Relaxed structures: P4/nmm ZrSiSe(001) on P4mm PbTiO3(100)

5 cells of ZrSiSe(001) on 4 of PbTiO3(100), with [2-10] along [010]; the film is strained by +2.4% and −3.5% in the plane and +0.9% along its normal. The learned potential PET-MAD placed the film on the substrate, for up to three pairs of terminations. DFT then relaxed up to 6 Å on each side of the interface, with the rest of the substrate held and the rest of the film rigid, and the same atoms of each slab alone.

The interface (60 O, 20 Pb, 20 Se, 20 Si, 20 Ti and 20 Zr atoms), relaxed in r2SCAN+rVV10:
160
Lattice="7.7907 0 0 0 8.2659 0 0 0 50.4" pbc="T T F"
O 1.945 2.581 7.452
O 5.841 2.581 7.452
Pb 0.01 3.959 7.464
Pb 3.905 3.959 7.464
O 1.945 6.714 7.452
O 5.841 6.714 7.452
Pb 0.01 8.092 7.464
Pb 3.905 8.092 7.464
O 1.941 0.439 9.313
O 5.837 0.439 9.313
Ti 1.952 2.214 9.3
Ti 5.847 2.214 9.3
O 3.893 2.579 9.332
O 7.788 2.579 9.332
O 1.941 4.572 9.313
O 5.837 4.572 9.313
Ti 1.952 6.347 9.3
Ti 5.847 6.347 9.3
O 3.893 6.712 9.332
O 7.788 6.712 9.332
O 1.944 2.558 11.304
O 5.839 2.558 11.304
Pb 0.008 4.118 11.328
Pb 3.903 4.118 11.328
O 1.944 6.691 11.304
O 5.839 6.691 11.304
Pb 0.008 8.251 11.328
Pb 3.903 8.251 11.328
O 1.948 0.443 13.238
O 5.843 0.443 13.238
Ti 1.948 2.231 13.238
Ti 5.843 2.231 13.238
O 0 2.542 13.238
O 3.895 2.542 13.238
O 1.948 4.576 13.238
O 5.843 4.576 13.238
Ti 1.948 6.364 13.238
Ti 5.843 6.364 13.238
O 0 6.676 13.238
O 3.895 6.676 13.238
Pb 0 0.016 15.186
Pb 3.895 0.016 15.186
O 1.948 2.542 15.186
O 5.843 2.542 15.186
Pb 0 4.149 15.186
Pb 3.895 4.149 15.186
O 1.948 6.676 15.186
O 5.843 6.676 15.186
O 1.948 0.443 17.133
O 5.843 0.443 17.133
Ti 1.948 2.231 17.133
Ti 5.843 2.231 17.133
O 0 2.542 17.133
O 3.895 2.542 17.133
O 1.948 4.576 17.133
O 5.843 4.576 17.133
Ti 1.948 6.364 17.133
Ti 5.843 6.364 17.133
O 0 6.676 17.133
O 3.895 6.676 17.133
Pb 0 0.016 19.081
Pb 3.895 0.016 19.081
O 1.948 2.542 19.081
O 5.843 2.542 19.081
Pb 0 4.149 19.081
Pb 3.895 4.149 19.081
O 1.948 6.676 19.081
O 5.843 6.676 19.081
O 1.955 0.444 21.025
O 5.837 0.439 21.022
Ti 1.948 2.203 20.989
Ti 5.844 2.199 20.982
O 7.788 2.546 21.036
O 3.889 2.557 20.992
O 1.958 4.612 21.019
O 5.83 4.609 21.017
Ti 1.943 6.393 21.017
Ti 5.845 6.39 21.013
O 0.005 6.66 21.031
O 3.897 6.67 21.014
O 1.988 2.591 22.947
O 5.769 2.575 22.921
Pb 3.89 4.247 22.919
Pb 7.785 4.23 23.007
O 2.01 6.581 23.044
O 5.813 6.578 23.021
Pb 3.903 0.067 23.233
Pb 0.003 0.117 23.28
Ti 5.815 2.306 24.731
O 5.858 0.512 24.768
O 1.941 0.551 24.839
Ti 1.961 2.334 24.766
O 7.758 2.513 24.772
Ti 5.839 6.279 24.84
O 3.88 2.518 24.942
O 5.854 4.521 24.901
Ti 1.951 6.327 24.87
O 1.907 4.576 25
O 0.016 6.664 24.96
O 3.94 6.639 25.083
Se 5.16 0.876 27.813
Se 0.51 2.493 27.819
Se 3.606 4.148 27.832
Se 6.681 5.818 27.815
Se 2.014 7.412 27.774
Zr 7.486 0.018 28.938
Zr 2.827 1.676 28.947
Zr 1.26 4.971 28.935
Zr 4.361 6.626 28.934
Zr 5.929 3.325 28.951
Si 3.592 0.015 31.083
Si 1.257 0.84 31.091
Si 6.713 1.67 31.089
Si 4.375 2.498 31.099
Si 2.036 3.322 31.089
Si 7.491 4.154 31.094
Si 5.151 4.981 31.088
Si 2.812 5.803 31.092
Si 0.476 6.63 31.083
Si 5.928 7.457 31.09
Zr 5.152 0.844 33.247
Zr 0.477 2.497 33.247
Zr 3.594 4.15 33.247
Zr 6.71 5.803 33.247
Zr 2.036 7.457 33.247
Se 7.489 0.017 34.297
Se 2.814 1.67 34.297
Se 5.931 3.323 34.297
Se 1.256 4.976 34.297
Se 4.373 6.629 34.297
Se 5.152 0.844 36.493
Se 0.478 2.497 36.493
Se 3.594 4.15 36.493
Se 6.71 5.803 36.493
Se 2.036 7.457 36.493
Zr 7.489 0.016 37.544
Zr 2.815 1.669 37.544
Zr 5.931 3.323 37.544
Zr 1.257 4.976 37.544
Zr 4.373 6.629 37.544
Si 3.588 0.012 39.69
Si 1.256 0.844 39.706
Si 6.704 1.665 39.69
Si 4.372 2.497 39.706
Si 2.03 3.319 39.69
Si 7.488 4.15 39.706
Si 5.146 4.972 39.69
Si 2.814 5.803 39.706
Si 0.472 6.625 39.69
Si 5.93 7.456 39.706
Zr 5.147 0.841 41.844
Zr 0.472 2.494 41.844
Zr 3.589 4.147 41.844
Zr 6.705 5.8 41.844
Zr 2.03 7.454 41.844
Se 7.483 0.015 42.99
Se 2.809 1.668 42.99
Se 5.925 3.321 42.99
Se 1.251 4.975 42.99
Se 4.367 6.628 42.99

The strained slab of P4/nmm ZrSiSe(001) alone (20 Se, 20 Si and 20 Zr atoms), relaxed in r2SCAN+rVV10:
60
Lattice="7.7907 0 0 0 8.2659 0 0 0 28.8" pbc="T T F"
Se 5.141 0.85 6.807
Se 0.467 2.503 6.807
Se 3.583 4.157 6.807
Se 6.699 5.81 6.807
Se 2.025 7.463 6.807
Zr 7.478 0.024 7.946
Zr 2.804 1.677 7.946
Zr 5.92 3.33 7.946
Zr 1.246 4.983 7.946
Zr 4.362 6.636 7.946
Si 3.584 0.023 10.095
Si 1.247 0.849 10.1
Si 6.7 1.677 10.095
Si 4.363 2.502 10.1
Si 2.026 3.33 10.095
Si 7.479 4.155 10.1
Si 5.142 4.983 10.095
Si 2.805 5.808 10.1
Si 0.468 6.636 10.095
Si 5.921 7.461 10.1
Zr 5.144 0.849 12.254
Zr 0.469 2.502 12.254
Zr 3.585 4.155 12.254
Zr 6.702 5.808 12.254
Zr 2.027 7.461 12.254
Se 7.48 0.021 13.303
Se 2.806 1.674 13.303
Se 5.922 3.328 13.303
Se 1.248 4.981 13.303
Se 4.364 6.634 13.303
Se 5.144 0.849 15.5
Se 0.469 2.502 15.5
Se 3.586 4.155 15.5
Se 6.702 5.808 15.5
Se 2.027 7.461 15.5
Zr 7.481 0.021 16.551
Zr 2.807 1.674 16.551
Zr 5.923 3.327 16.551
Zr 1.249 4.981 16.551
Zr 4.365 6.634 16.551
Si 3.58 0.017 18.697
Si 1.247 0.848 18.713
Si 6.696 1.67 18.697
Si 4.364 2.501 18.713
Si 2.022 3.323 18.697
Si 7.48 4.155 18.713
Si 5.138 4.977 18.697
Si 2.805 5.808 18.713
Si 0.464 6.63 18.697
Si 5.922 7.461 18.713
Zr 5.138 0.846 20.85
Zr 0.464 2.499 20.85
Zr 3.58 4.152 20.85
Zr 6.697 5.805 20.85
Zr 2.022 7.458 20.85
Se 7.475 0.02 21.996
Se 2.8 1.673 21.996
Se 5.917 3.326 21.996
Se 1.242 4.979 21.996
Se 4.359 6.632 21.996

The interface (60 O, 20 Pb, 20 Se, 20 Si, 20 Ti and 20 Zr atoms), relaxed in r2SCAN+rVV10:
160
Lattice="7.7907 0 0 0 8.2659 0 0 0 50.4" pbc="T T F"
O 0.003 2.51 7.261
O 3.898 2.51 7.261
O 0.003 6.643 7.261
O 3.898 6.643 7.261
O 1.948 0.468 7.371
O 5.844 0.468 7.371
Ti 1.945 2.236 7.45
Ti 5.841 2.236 7.45
O 1.948 4.601 7.371
O 5.844 4.601 7.371
Ti 1.945 6.369 7.45
Ti 5.841 6.369 7.45
Pb 0 0.076 9.115
Pb 3.895 0.076 9.115
Pb 0 4.209 9.115
Pb 3.895 4.209 9.115
O 1.948 2.512 9.26
O 5.843 2.512 9.26
O 1.948 6.645 9.26
O 5.843 6.645 9.26
O 1.946 0.462 11.225
O 5.841 0.462 11.225
Ti 1.941 2.227 11.245
Ti 5.837 2.227 11.245
O 0.001 2.549 11.222
O 3.896 2.549 11.222
O 1.946 4.594 11.225
O 5.841 4.594 11.225
Ti 1.941 6.36 11.245
Ti 5.837 6.36 11.245
O 0.001 6.682 11.222
O 3.896 6.682 11.222
Pb 0 0.016 13.159
Pb 3.895 0.016 13.159
O 1.948 2.542 13.159
O 5.843 2.542 13.159
Pb 0 4.149 13.159
Pb 3.895 4.149 13.159
O 1.948 6.676 13.159
O 5.843 6.676 13.159
O 1.948 0.443 15.106
O 5.843 0.443 15.106
Ti 1.948 2.231 15.106
Ti 5.843 2.231 15.106
O 0 2.542 15.106
O 3.895 2.542 15.106
O 1.948 4.576 15.106
O 5.843 4.576 15.106
Ti 1.948 6.364 15.106
Ti 5.843 6.364 15.106
O 0 6.676 15.106
O 3.895 6.676 15.106
Pb 0 0.016 17.054
Pb 3.895 0.016 17.054
O 1.948 2.542 17.054
O 5.843 2.542 17.054
Pb 0 4.149 17.054
Pb 3.895 4.149 17.054
O 1.948 6.676 17.054
O 5.843 6.676 17.054
O 1.948 0.443 19.002
O 5.843 0.443 19.002
Ti 1.948 2.231 19.002
Ti 5.843 2.231 19.002
O 0 2.542 19.002
O 3.895 2.542 19.002
O 1.948 4.576 19.002
O 5.843 4.576 19.002
Ti 1.948 6.364 19.002
Ti 5.843 6.364 19.002
O 0 6.676 19.002
O 3.895 6.676 19.002
O 1.952 2.563 20.937
O 5.83 2.561 20.934
Pb 3.892 4.138 20.904
Pb 7.788 4.129 20.914
O 1.957 6.675 20.936
O 5.842 6.674 20.934
Pb 3.898 8.249 20.92
Pb 0.005 8.254 20.901
O 2.021 0.437 22.904
O 5.758 0.429 22.9
Ti 1.948 2.219 22.928
Ti 5.829 2.212 22.925
O 7.783 2.499 22.906
O 3.887 2.642 22.901
O 5.933 4.555 22.946
Ti 1.946 6.347 22.946
Ti 5.861 6.341 22.939
O 3.903 6.632 22.924
O 0.009 6.744 22.858
O 1.872 4.562 22.954
Pb 7.762 3.989 24.739
Pb 0.025 8.177 24.716
O 5.805 2.534 24.782
O 1.946 2.555 24.79
Pb 3.871 3.916 24.822
O 1.921 6.738 24.789
O 5.907 6.72 24.777
Pb 3.929 8.097 24.757
Se 0.023 0.171 28.037
Se 3.146 1.828 27.988
Se 6.261 3.484 28.009
Se 1.583 5.129 27.989
Se 4.694 6.785 27.999
Zr 5.472 1.002 29.141
Zr 0.81 2.66 29.139
Zr 3.918 4.307 29.137
Zr 7.036 5.954 29.138
Zr 2.367 7.608 29.139
Si 3.92 0.173 31.291
Si 1.584 1 31.282
Si 7.037 1.827 31.29
Si 4.699 2.654 31.283
Si 2.363 3.48 31.291
Si 0.026 4.306 31.284
Si 5.478 5.133 31.29
Si 3.141 5.959 31.283
Si 0.804 6.784 31.29
Si 6.257 7.612 31.283
Zr 0.025 0.173 33.444
Zr 3.141 1.827 33.444
Zr 6.258 3.48 33.444
Zr 1.583 5.133 33.444
Zr 4.7 6.786 33.444
Se 5.478 0.999 34.494
Se 0.804 2.652 34.494
Se 3.92 4.305 34.494
Se 7.037 5.959 34.494
Se 2.362 7.612 34.494
Se 0.025 0.173 36.69
Se 3.142 1.827 36.69
Se 6.258 3.48 36.69
Se 1.584 5.133 36.69
Se 4.7 6.786 36.69
Zr 5.479 0.999 37.741
Zr 0.805 2.652 37.741
Zr 3.921 4.305 37.741
Zr 7.037 5.958 37.741
Zr 2.363 7.612 37.741
Si 3.92 0.173 39.903
Si 1.578 0.995 39.887
Si 7.036 1.826 39.903
Si 4.694 2.648 39.887
Si 2.362 3.479 39.903
Si 0.02 4.301 39.887
Si 5.478 5.132 39.903
Si 3.136 5.954 39.887
Si 0.803 6.786 39.903
Si 6.252 7.608 39.887
Zr 0.02 0.17 42.041
Zr 3.136 1.823 42.041
Zr 6.253 3.477 42.041
Zr 1.578 5.13 42.041
Zr 4.694 6.783 42.041
Se 5.473 0.998 43.187
Se 0.798 2.651 43.187
Se 3.915 4.304 43.187
Se 7.031 5.957 43.187
Se 2.356 7.61 43.187
